Relaxed surfaces of ZrSi (Immm)

Miller indices refer to the conventional cell with roughly a = 3.8 Å, b = 116.0 Å, c = 3.8 Å. A slab's termination, or an adsorbate's site, needn't be the most stable one. Unless it was free, the lattice is the bulk crystal's, which may come from another functional.

A (181) slab (92 Si and 92 Zr atoms), relaxed in r2SCAN with the first 73 atoms held:
184
Lattice="5.3353 0 0 2.6047 58.9692 0 0 0 26.7717" pbc="T T F"
Zr 3.946 9.628 11.314
Zr 5.272 16.818 11.281
Si 6.583 39.266 11.343
Si 2.605 17.469 11.401
Zr 5.241 47.098 11.427
Zr 3.915 39.92 11.463
Si 2.573 47.757 11.549
Si 2.62 4.065 11.647
Zr 5.288 4.125 11.658
Zr 1.279 11.689 11.694
Si 3.946 12.334 11.812
Si 2.589 34.137 11.755
Zr 6.583 41.971 11.84
Zr 5.257 34.793 11.876
Si 3.915 42.628 11.961
Zr 2.62 6.621 12.117
Si 5.288 7.112 12.208
Si 3.931 29.01 12.168
Zr 6.598 29.666 12.289
Zr 2.589 36.843 12.253
Si 5.257 37.5 12.374
Si 5.272 23.883 12.581
Zr 2.605 24.539 12.702
Zr 3.931 31.716 12.666
Si 5.241 54.271 12.747
Si 6.598 32.373 12.787
Zr 2.573 54.762 12.837
Si 1.279 18.755 12.994
Zr 3.946 19.412 13.115
Zr 5.272 26.59 13.079
Si 6.583 49.049 13.143
Si 2.605 27.245 13.2
Zr 3.915 49.694 13.261
Si 2.573 57.317 13.308
Zr 5.241 57.257 13.297
Si 2.62 13.626 13.406
Zr 5.288 14.285 13.527
Zr 1.279 21.463 13.492
Si 3.946 22.117 13.612
Si 2.589 43.913 13.554
Zr 6.583 51.755 13.64
Zr 5.257 44.564 13.674
Si 2.636 0.965 13.789
Zr 5.304 0.965 13.789
Si 3.962 8.501 13.819
Si 3.915 52.399 13.759
Zr 1.295 9.145 13.938
Zr 2.62 16.336 13.905
Si 5.288 16.987 14.025
Si 3.931 38.783 13.966
Zr 6.598 39.437 14.087
Zr 2.589 46.615 14.051
Si 5.257 47.274 14.172
Zr 2.636 3.643 14.282
Si 5.304 3.583 14.271
Zr 3.962 11.206 14.317
Si 1.295 11.851 14.436
Si 5.272 33.655 14.379
Zr 2.605 34.31 14.499
Zr 3.931 41.488 14.464
Si 6.598 42.145 14.585
Zr 5.304 6.138 14.741
Si 2.636 6.629 14.831
Si 1.279 28.527 14.792
Zr 3.946 29.184 14.912
Zr 5.272 36.361 14.877
Si 2.605 37.017 14.998
Si 2.62 23.4 15.204
Zr 5.288 24.057 15.325
Zr 6.614 31.234 15.29
Si 3.946 31.89 15.41
Si 2.589 53.788 15.371
Zr 5.257 54.279 15.461
Si 5.217 55.269 7.411
Zr 2.524 55.736 7.691
Si 6.599 50.068 7.829
Si 7.86 58.324 7.784
Zr 3.877 50.651 8.137
Zr 5.195 58.192 8.134
Si 2.599 44.932 8.242
Si 2.602 1.954 8.347
Si 3.884 53.357 8.27
Si 3.939 9.474 8.487
Zr 5.215 45.522 8.549
Zr 6.55 52.771 8.462
Zr 5.267 1.915 8.639
Si 3.932 39.802 8.653
Si 5.216 48.243 8.704
Si 5.262 4.606 8.771
Zr 1.229 10.086 8.819
Zr 6.548 40.399 8.949
Zr 2.548 47.634 8.87
Zr 2.592 4.575 9.105
Si 1.302 12.787 9.098
Si 5.271 34.675 9.066
Si 6.556 43.117 9.113
Zr 3.918 12.104 9.185
Zr 3.885 42.505 9.282
Si 2.571 7.635 9.375
Zr 2.551 35.274 9.362
Zr 5.237 7.128 9.529
Si 6.612 29.546 9.479
Si 2.554 37.993 9.528
Zr 5.218 37.379 9.693
Zr 3.893 30.146 9.775
Si 2.62 24.412 9.892
Si 3.895 32.866 9.939
Zr 6.558 32.251 10.105
Si 2.556 54.738 10.139
Zr 5.236 25.013 10.188
Zr 5.213 55.241 10.184
Si 3.965 19.253 10.32
Si 5.237 27.736 10.35
Zr 2.565 27.12 10.518
Si 3.923 49.51 10.541
Si 5.262 14.172 10.561
Zr 1.254 19.864 10.602
Zr 6.57 50.169 10.628
Zr 7.875 57.728 10.63
Si 5.212 57.801 10.707
Si 1.247 22.598 10.76
Zr 2.589 14.685 10.933
Zr 3.912 21.98 10.931
Si 5.267 44.372 10.949
Zr 2.58 45.042 11.045
Zr 3.885 52.247 11.006
Zr 2.61 1.452 11.141
Si 5.277 1.435 11.196
Si 1.288 8.96 11.223
Si 6.558 52.872 11.151
Si 3.961 18.286 15.601
Zr 1.292 18.939 15.745
Zr 2.612 26.114 15.708
Si 5.261 26.785 15.805
Zr 6.621 49.183 15.817
Zr 2.579 56.82 15.85
Si 5.27 13.125 15.99
Si 3.951 48.57 15.992
Zr 2.62 13.803 16.133
Zr 3.95 20.991 16.124
Si 1.264 21.664 16.22
Zr 2.63 44.038 16.235
Zr 3.951 51.316 16.156
Si 5.247 56.787 16.213
Zr 2.644 0.505 16.336
Si 5.294 43.422 16.403
Si 6.588 51.922 16.436
Zr 3.982 8.59 16.512
Zr 5.283 15.853 16.51
Si 5.309 0.469 16.603
Si 2.598 16.544 16.621
Zr 3.971 38.905 16.648
Zr 5.298 46.149 16.565
Si 1.307 8.031 16.676
Zr 5.323 3.198 16.834
Si 6.635 38.29 16.814
Zr 1.319 10.794 16.906
Si 2.58 46.752 16.86
Zr 6.637 41.01 16.978
Zr 5.311 33.777 17.06
Si 2.659 3.067 17.166
Si 2.639 33.163 17.225
Zr 2.668 5.651 17.272
Si 3.978 11.284 17.252
Si 3.918 41.611 17.273
Zr 2.642 35.881 17.391
Si 5.307 6.122 17.532
Zr 1.309 28.653 17.471
Si 3.972 28.04 17.641
Si 5.259 36.481 17.687
Zr 3.981 30.757 17.805
Zr 2.645 23.53 17.885
Si 5.308 22.918 18.055
Si 6.597 31.355 18.1
Zr 5.314 25.637 18.204
Zr 3.978 18.406 18.289
Si 1.307 17.794 18.452
Si 2.595 26.231 18.514
Zr 5.32 13.358 18.631
Zr 1.312 20.513 18.62
Si 2.601 12.673 18.718
Si 3.929 21.106 18.928
Zr 2.638 15.367 19.002
Si 5.255 15.982 19.324

A (010) slab (23 Si and 23 Zr atoms), relaxed in r2SCAN with the first 38 atoms held:
46
Lattice="3.7615 0 0 0 3.7837 0 0 0 70.3346" pbc="T T F"
Zr 0 0 12.76
Si 1.881 1.892 13.259
Si 0 1.892 14.917
Zr 1.881 0 15.572
Zr 0 1.892 17.668
Si 1.881 0 18.323
Si 0 0 19.882
Zr 1.881 1.892 20.552
Zr 0 0 22.637
Si 1.881 1.892 23.299
Si 0 1.892 24.852
Zr 1.881 0 25.52
Zr 0 1.892 27.605
Si 1.881 0 28.271
Si 0 0 29.82
Zr 1.881 1.892 30.488
Zr 0 0 32.573
Si 1.881 1.892 33.239
Si 0 1.892 34.788
Zr 1.881 0 35.456
Zr 0 1.892 37.54
Si 1.881 0 38.207
Si 0 0 39.756
Zr 1.881 1.892 40.423
Zr 0 0 42.508
Si 1.881 1.892 43.176
Si 0 1.892 44.725
Zr 1.881 0 45.39
Zr 0 1.892 47.476
Si 1.881 0 48.144
Si 0 0 49.696
Zr 1.881 1.892 50.358
Zr 0 0 52.444
Si 1.881 1.892 53.114
Si 0 1.892 54.673
Zr 1.881 0 55.328
Zr 0 1.892 57.424
Si 1.881 0 58.079
Si 1.881 1.892 7.314
Zr 0 0 7.575
Si 0 0 10.166
Zr 1.881 1.892 10.267
Si 0 0 59.685
Zr 1.881 1.892 60.265
Zr 0 0 62.471
Si 1.881 1.892 62.996

A (121) slab (92 Si and 92 Zr atoms), relaxed in r2SCAN:
184
Lattice="5.3353 0 0 -0.0157 58.0571 0 0 0 25.3597" pbc="T T F"
Si 0.034 32.511 7.482
Si 2.698 35.866 7.632
Si 1.304 7.58 7.656
Zr 2.649 33.163 7.726
Si 3.996 10.93 7.81
Zr 5.312 35.194 7.81
Zr 3.928 8.225 7.904
Si 0.031 42.433 7.9
Zr 1.277 10.272 8.002
Si 2.692 45.791 8.033
Si 1.344 17.516 8.079
Zr 2.646 43.083 8.138
Si 4.016 20.881 8.217
Zr 5.308 45.126 8.222
Zr 3.959 18.169 8.318
Si 5.307 52.461 8.301
Si 2.612 55.538 8.28
Zr 1.295 20.209 8.398
Si 5.314 0.122 8.481
Si 2.64 2.806 8.52
Si 1.349 27.495 8.51
Zr 2.61 52.964 8.52
Si 3.981 30.845 8.585
Zr 3.964 28.127 8.744
Zr 5.284 55.449 8.664
Zr 2.643 0.125 8.795
Si 5.28 5.875 8.754
Zr 1.31 30.258 8.825
Zr 5.307 2.818 8.891
Si 1.316 37.437 8.87
Zr 2.613 5.399 8.983
Si 2.623 12.518 9.042
Si 3.984 40.757 9.002
Si 5.297 15.84 9.179
Zr 3.981 37.973 9.155
Zr 1.314 40.197 9.241
Zr 5.288 13.048 9.333
Si 1.32 47.374 9.274
Zr 2.625 15.279 9.42
Si 3.984 50.674 9.378
Si 2.637 22.462 9.452
Si 5.308 25.796 9.581
Zr 3.98 47.905 9.554
Zr 1.312 50.154 9.645
Zr 5.301 23.002 9.737
Zr 2.635 25.237 9.833
Si 2.691 32.327 10.258
Zr 0.004 33.02 10.258
Si 3.982 7.434 10.446
Zr 1.304 8.098 10.449
Zr 2.672 35.103 10.352
Si 0.024 35.792 10.402
Zr 3.973 10.194 10.531
Si 1.329 10.865 10.588
Si 2.695 42.261 10.668
Zr 0.007 42.951 10.674
Si 4.008 17.345 10.847
Zr 2.674 45.036 10.755
Si 0.026 45.725 10.81
Zr 1.321 18.039 10.851
Zr 3.99 20.122 10.934
Si 1.343 20.815 10.986
Si 2.64 52.318 11.088
Zr 5.294 52.808 11.055
Zr 2.626 55.326 11.175
Si 4.015 27.293 11.267
Zr 1.328 27.98 11.272
Si 5.298 55.403 11.282
Zr 5.309 58.051 11.3
Zr 2.666 2.722 11.403
Zr 3.997 30.059 11.403
Si 2.641 58.048 11.401
Si 0.001 2.634 11.495
Si 1.327 30.731 11.474
Zr 0.004 5.234 11.57
Si 2.664 5.719 11.647
Zr 1.337 37.931 11.743
Si 4.001 37.265 11.755
Zr 4.005 40.011 11.824
Si 5.309 12.348 11.936
Zr 2.645 13.013 11.92
Si 1.335 40.674 11.893
Zr 5.318 15.094 12.001
Si 2.648 15.756 12.069
Zr 1.341 47.872 12.141
Si 4.003 47.217 12.154
Zr 3.991 49.971 12.214
Si 5.319 22.29 12.335
Zr 2.657 22.957 12.326
Si 1.328 50.612 12.301
Zr -0.007 25.038 12.405
Si 2.661 25.702 12.491
Si 0.007 32.233 12.869
Zr 2.675 32.896 12.954
Zr 0.011 34.978 13.034
Si 2.684 35.644 13.024
Si 1.34 7.322 13.058
Zr 4.012 7.964 13.146
Zr 1.327 10.063 13.219
Si 4 10.718 13.206
Si 0.02 42.178 13.291
Zr 2.685 42.841 13.358
Zr 0.023 44.921 13.44
Si 2.694 45.586 13.423
Si 1.333 17.26 13.467
Zr 3.997 17.923 13.536
Zr 1.331 20.003 13.616
Si 4.002 20.669 13.604
Si 0.003 52.215 13.713
Zr 2.663 52.7 13.79
Si 1.341 27.204 13.885
Si 2.666 55.301 13.865
Zr 4.006 27.875 13.956
Zr 0.001 55.213 13.957
Si 0.011 57.944 13.959
Si 2.705 2.531 14.078
Zr 1.34 29.954 14.087
Si 3.987 30.642 14.093
Zr 2.678 57.941 14.06
Zr 0.042 2.609 14.184
Zr 2.709 5.127 14.305
Si 0.027 5.616 14.272
Si 1.324 37.12 14.374
Zr 4.013 37.812 14.425
Si 2.642 12.21 14.55
Zr 1.347 39.896 14.508
Si 3.995 40.59 14.513
Zr 5.328 12.898 14.604
Zr 2.661 14.984 14.686
Si 5.308 15.673 14.691
Si 1.339 47.069 14.772
Zr 4.03 47.741 14.828
Zr 1.363 49.836 14.91
Si 4.02 50.501 14.913
Si 2.644 22.142 14.958
Zr -0.004 22.831 15.008
Zr 2.664 24.914 15.102
Si 5.312 25.607 15.102
Zr 0.032 32.697 15.526
Zr 2.702 34.933 15.623
Zr 1.355 7.781 15.715
Zr 4.023 10.03 15.806
Si 2.694 32.138 15.778
Si 0.031 35.473 15.908
Zr 0.042 42.656 15.94
Si 4.019 7.261 15.982
Zr 2.714 44.887 16.026
Si 1.348 10.56 16.086
Zr 1.354 17.737 16.118
Zr 4.022 19.961 16.205
Si 2.706 42.095 16.181
Si 0.044 45.416 16.318
Si 4.019 17.178 16.358
Zr 0.055 52.536 16.377
Si 1.352 20.498 16.49
Zr 1.357 27.677 16.535
Zr 2.696 55.116 16.469
Zr 4.039 29.807 16.616
Si 2.723 52.06 16.606
Zr 0.024 57.81 16.564
Zr 2.719 2.486 16.696
Zr 0.057 4.971 16.839
Si 4.022 27.09 16.775
Si 1.318 30.44 16.849
Si 0.027 55.129 16.84
Si 2.689 57.813 16.878
Zr 1.373 37.725 16.962
Zr 4.044 39.766 17.041
Si 0.056 2.397 17.08
Si 2.696 5.473 17.058
Zr 2.695 12.808 17.138
Si 3.987 37.053 17.143
Zr 0.022 14.851 17.221
Si 5.311 12.143 17.327
Si 1.324 40.418 17.281
Zr 1.391 47.663 17.358
Si 2.637 15.502 17.46
Zr 2.691 22.74 17.549
Si 4.006 47.004 17.55
Zr 4.075 49.71 17.456
Zr 0.019 24.772 17.633
Si 5.305 22.068 17.728
Si 1.363 50.355 17.704
Si 2.633 25.423 17.878

A (161) slab (92 Si and 92 Zr atoms), relaxed in r2SCAN with the first 72 atoms held:
184
Lattice="5.3353 0 0 -0.0472 58.5453 0 0 0 25.4696" pbc="T T F"
Si 3.931 8.988 10.785
Zr 1.263 9.637 10.875
Si 1.247 29.038 10.859
Si 3.899 49.1 10.934
Zr 3.915 29.699 10.95
Zr 1.232 49.749 11.024
Si 2.605 1.459 11.093
Zr 5.272 1.459 11.093
Zr 3.931 11.713 11.161
Zr 1.247 31.764 11.235
Si 1.263 12.362 11.251
Si 3.915 32.425 11.326
Zr 3.899 51.826 11.311
Si 1.232 52.475 11.4
Si 5.272 4.095 11.456
Zr 2.605 4.155 11.465
Si 2.589 23.934 11.501
Zr 5.257 24.595 11.592
Si 5.241 43.988 11.575
Zr 2.573 44.644 11.666
Zr 5.272 6.669 11.812
Si 2.605 7.164 11.88
Zr 2.589 26.661 11.877
Si 5.257 27.321 11.968
Zr 5.241 46.71 11.951
Si 2.573 47.374 12.043
Si 3.931 18.83 12.143
Zr 1.263 19.492 12.235
Si 1.247 38.881 12.217
Zr 3.915 39.54 12.308
Zr 3.931 21.558 12.52
Si 1.263 22.216 12.611
Zr 1.247 41.606 12.593
Si 3.915 42.268 12.685
Si 5.272 13.724 12.785
Zr 2.605 14.388 12.877
Si 2.589 33.777 12.859
Si 5.241 53.934 12.948
Zr 5.257 34.437 12.95
Zr 2.573 54.429 13.016
Zr 5.272 16.454 13.162
Zr 2.589 36.502 13.235
Si 2.605 17.11 13.252
Si 5.257 37.164 13.327
Si 1.279 8.623 13.428
Zr 5.241 56.943 13.363
Si 2.573 57.003 13.371
Zr 3.946 9.272 13.517
Si 3.931 28.673 13.501
Zr 1.263 29.334 13.593
Si 1.247 48.735 13.577
Zr 2.62 1.094 13.735
Si 5.288 1.094 13.735
Zr 3.915 49.385 13.667
Zr 1.279 11.348 13.804
Si 3.946 11.998 13.893
Zr 3.931 31.399 13.878
Si 1.263 32.06 13.969
Zr 1.247 51.461 13.953
Si 3.915 52.11 14.043
Si 2.62 3.73 14.099
Zr 5.288 3.791 14.107
Si 5.272 23.569 14.144
Zr 2.605 24.231 14.235
Si 2.589 43.624 14.218
Zr 5.257 44.279 14.309
Zr 2.62 6.304 14.454
Si 5.288 6.799 14.522
Zr 5.272 26.296 14.52
Si 2.605 26.956 14.611
Zr 2.589 46.345 14.594
Si 5.257 47.009 14.685
Si 5.292 14.488 7.439
Si 2.618 34.551 7.513
Si 5.223 54.699 7.571
Zr 2.574 15.119 7.736
Zr 5.233 35.181 7.811
Zr 2.53 55.177 7.832
Si 2.529 57.767 7.806
Si 2.622 17.826 7.901
Zr 5.237 17.141 8.015
Si 5.277 37.886 7.977
Si 1.251 9.381 8.062
Si 3.937 29.453 8.147
Zr 2.557 37.2 8.088
Si 1.26 49.522 8.223
Zr 5.2 57.651 8.164
Si 5.259 1.845 8.259
Zr 3.879 9.988 8.338
Si 3.905 12.722 8.393
Zr 1.219 30.065 8.417
Zr 2.589 1.823 8.529
Si 1.23 32.787 8.47
Zr 3.874 50.122 8.492
Si 3.889 52.83 8.516
Si 2.582 4.517 8.561
Zr 1.235 12.118 8.584
Zr 3.894 32.179 8.655
Zr 1.218 52.252 8.727
Si 5.266 24.346 8.789
Zr 5.247 4.498 8.893
Si 2.586 44.403 8.864
Si 5.222 7.575 9.014
Zr 2.547 24.959 9.063
Si 2.558 27.687 9.1
Zr 5.201 45.012 9.136
Zr 2.55 7.077 9.2
Si 5.21 47.74 9.176
Si 1.238 19.274 9.301
Zr 5.22 27.078 9.294
Si 3.892 39.33 9.377
Zr 2.54 47.135 9.37
Zr 3.9 19.787 9.626
Si 3.895 22.573 9.741
Zr 1.219 39.842 9.702
Si 1.212 42.627 9.817
Zr 1.221 21.991 9.924
Zr 3.875 42.045 9.997
Si 2.621 14.061 10.169
Zr 5.271 14.749 10.248
Si 5.276 34.117 10.245
Zr 2.591 34.807 10.323
Si 2.56 54.295 10.325
Zr 5.218 54.792 10.344
Zr 2.6 16.816 10.534
Si 5.288 17.501 10.644
Zr 5.255 36.869 10.61
Si 2.607 37.556 10.718
Zr 2.545 57.296 10.678
Si 5.216 57.372 10.752
Si 1.245 18.437 14.752
Si 3.898 38.489 14.826
Zr 3.932 19.124 14.86
Zr 1.249 39.176 14.934
Zr 1.261 21.186 15.147
Si 3.911 21.877 15.225
Zr 3.914 41.239 15.221
Si 1.228 41.93 15.3
Zr 5.308 13.945 15.472
Zr 2.631 34.002 15.546
Zr -0.036 54.02 15.63
Si 2.637 13.367 15.652
Si 5.292 33.419 15.729
Zr 2.63 16.151 15.768
Zr 5.285 36.203 15.843
Si 2.627 53.521 15.815
Zr 2.599 56.598 15.935
Zr 1.294 8.847 16.101
Si 5.292 16.661 16.093
Zr 3.967 28.915 16.176
Si 2.612 36.717 16.168
Zr 1.29 48.97 16.246
Zr 5.302 0.728 16.299
Si 3.956 8.265 16.31
Zr 3.978 10.978 16.332
Si 5.265 56.579 16.268
Si 1.294 28.307 16.37
Zr 1.304 31.035 16.407
Si 3.953 48.367 16.445
Zr 3.975 51.104 16.486
Si 2.632 0.706 16.569
Si 1.255 11.58 16.605
Zr 2.641 3.445 16.674
Si 3.92 31.647 16.681
Zr 5.293 23.814 16.815
Si 1.268 51.712 16.765
Zr 2.612 43.869 16.888
Si 5.312 3.328 17.011
Zr 5.314 5.916 17.002
Si 2.622 23.206 17
Zr 2.633 25.929 17.053
Si 5.277 43.262 17.075
Zr 5.29 45.986 17.126
Si 2.621 6.393 17.243
Si 5.25 26.54 17.323
Zr 1.294 18.792 17.381
Si 2.573 46.6 17.396
Si 3.909 18.108 17.493
Zr 3.947 38.847 17.456
Si 1.227 38.161 17.568
Zr 3.953 20.812 17.658
Zr 1.272 40.866 17.733
Si 1.233 21.441 17.956
Si 3.888 41.497 18.03

A (181) slab (92 Si and 92 Zr atoms), relaxed in r2SCAN:
184
Lattice="5.3353 0 0 2.6047 58.9692 0 0 0 25.2873" pbc="T T F"
Si 5.274 25.818 7.532
Si 6.488 34.356 7.63
Si 5.19 56.244 7.648
Zr 3.782 33.63 7.768
Si 1.256 20.723 7.907
Zr 2.554 26.436 7.853
Zr 7.829 56.703 7.933
Si 5.221 0.311 8.001
Si 6.578 51.075 8.019
Si 2.596 29.134 8.091
Zr 3.873 21.313 8.227
Zr 5.21 28.438 8.194
Si 2.576 15.603 8.264
Zr 3.855 51.653 8.335
Zr 2.556 0.167 8.369
Si 3.882 24.025 8.413
Si 2.572 45.945 8.374
Si 2.57 2.902 8.501
Si 3.867 54.344 8.502
Si 3.884 10.471 8.605
Zr 5.195 16.196 8.583
Zr 1.213 23.411 8.572
Si 3.893 40.805 8.732
Zr 5.188 46.535 8.689
Zr 6.532 53.765 8.695
Zr 5.235 2.871 8.817
Si 5.213 18.912 8.765
Si 5.229 5.572 8.859
Zr 1.174 11.061 8.927
Zr 2.541 18.3 8.939
Si 5.197 49.25 8.874
Si 5.171 35.718 9.038
Zr 2.529 48.642 9.048
Si 1.201 13.788 9.114
Zr 6.51 41.398 9.05
Zr 2.56 5.528 9.218
Si 6.528 44.125 9.224
Zr 3.865 13.176 9.292
Si 2.527 8.618 9.446
Zr 2.517 36.172 9.389
Zr 3.859 43.509 9.397
Zr 5.192 8.104 9.619
Si 6.546 30.469 9.562
Si 2.52 38.977 9.58
Zr 5.181 38.398 9.759
Zr 3.882 31.05 9.901
Zr 6.534 33.178 10.161
Si 2.596 25.269 10.256
Zr 5.249 25.953 10.348
Si 3.885 33.792 10.339
Si 2.524 55.724 10.404
Zr 5.182 56.216 10.423
Si 3.923 20.15 10.626
Zr 1.237 20.827 10.711
Zr 2.573 27.999 10.699
Si 3.9 50.502 10.738
Si 5.263 28.683 10.845
Zr 6.548 51.165 10.817
Zr 7.841 58.692 10.848
Si 5.249 15.027 10.976
Si 5.177 58.761 10.963
Zr 2.565 15.7 11.067
Zr 3.904 22.877 11.107
Si 5.239 45.365 11.083
Zr 2.554 46.04 11.174
Zr 3.869 53.234 11.221
Zr 2.578 2.417 11.283
Si 1.232 9.919 11.326
Si 1.235 23.527 11.262
Si 5.246 2.398 11.383
Zr 3.891 10.572 11.418
Si 6.569 40.231 11.44
Si 6.54 53.858 11.385
Zr 5.234 17.753 11.458
Zr 3.882 40.909 11.535
Si 2.569 18.4 11.629
Zr 5.22 48.093 11.562
Zr 5.254 5.111 11.698
Si 2.556 48.739 11.737
Si 2.589 5.016 11.778
Zr 1.231 12.63 11.809
Si 2.547 35.115 11.869
Zr 5.212 35.77 11.935
Zr 6.553 42.96 11.915
Si 3.901 13.267 11.98
Si 3.888 43.611 12.088
Zr 2.587 7.59 12.152
Si 5.25 8.055 12.307
Zr 2.548 37.844 12.285
Si 3.904 29.982 12.375
Si 5.215 38.483 12.448
Zr 6.578 30.62 12.468
Si 5.251 24.83 12.839
Zr 3.888 32.693 12.819
Si 6.563 33.331 12.912
Zr 2.583 25.47 13.002
Si 5.217 55.258 12.98
Zr 2.544 55.724 13.135
Si 1.243 19.703 13.199
Si 6.565 50.046 13.307
Zr 3.914 20.353 13.373
Zr 5.254 27.543 13.352
Si 2.583 28.199 13.418
Zr 3.9 50.684 13.479
Si 7.877 58.298 13.509
Si 2.575 14.574 13.55
Zr 5.212 58.203 13.589
Zr 5.246 15.221 13.726
Si 2.562 44.914 13.658
Zr 1.249 22.405 13.752
Si 3.897 23.082 13.847
Zr 5.233 45.561 13.829
Si 2.615 1.946 13.904
Si 3.926 9.456 13.902
Zr 6.575 52.741 13.869
Zr 5.283 1.927 14.005
Si 3.896 39.787 14.025
Si 3.899 53.395 13.962
Zr 1.262 10.08 14.066
Zr 2.577 17.273 14.114
Si 5.227 17.948 14.204
Zr 6.562 40.437 14.18
Zr 2.566 47.613 14.22
Si 5.289 4.553 14.325
Si 5.217 48.287 14.312
Zr 2.625 4.621 14.439
Si 5.203 34.631 14.442
Zr 3.919 12.149 14.47
Si 1.23 12.811 14.549
Zr 2.558 35.315 14.588
Zr 3.894 42.486 14.576
Si 6.543 43.163 14.662
Zr 5.284 7.097 14.864
Si 2.607 7.589 14.883
Si 6.581 29.522 14.949
Zr 5.218 37.361 14.939
Si 2.535 38.044 15.031
Zr 3.932 30.135 15.126
Zr 6.584 32.263 15.386
Zr 5.285 24.915 15.529
Si 2.611 24.337 15.708
Si 3.92 32.845 15.726
Zr 5.274 55.21 15.669
Si 2.604 54.696 15.842
Zr 1.272 19.805 15.89
Zr 2.614 27.142 15.898
Zr 6.601 50.137 15.995
Si 3.938 19.188 16.063
Zr 2.571 57.785 16.069
Zr 2.602 14.672 16.239
Zr 3.956 21.916 16.237
Si 5.295 27.596 16.249
Si 3.93 49.526 16.173
Zr 2.59 45.013 16.348
Si 5.269 14.064 16.413
Zr 3.957 52.252 16.36
Si 5.237 57.741 16.429
Zr 2.626 1.473 16.471
Si 5.253 44.401 16.523
Zr 3.934 9.548 16.593
Zr 5.278 16.778 16.599
Si 1.238 22.508 16.555
Zr 3.918 39.902 16.715
Zr 5.271 47.117 16.704
Si 6.582 52.842 16.683
Si 5.292 1.442 16.786
Si 1.264 8.969 16.785
Zr 5.306 4.177 16.918
Si 2.558 17.368 16.913
Si 6.584 39.289 16.875
Zr 1.276 11.66 16.952
Si 2.554 47.711 17.024
Zr 5.256 34.875 17.094
Zr 6.593 42 17.06
Si 2.535 34.179 17.196
Si 2.64 4.033 17.287
Si 3.888 12.239 17.268
Zr 2.637 6.61 17.354
Zr 2.576 36.877 17.434
Si 3.875 42.591 17.38
Zr 1.349 29.684 17.519
Si 5.277 7.069 17.639
Si 3.978 28.957 17.658
Si 5.192 37.495 17.756
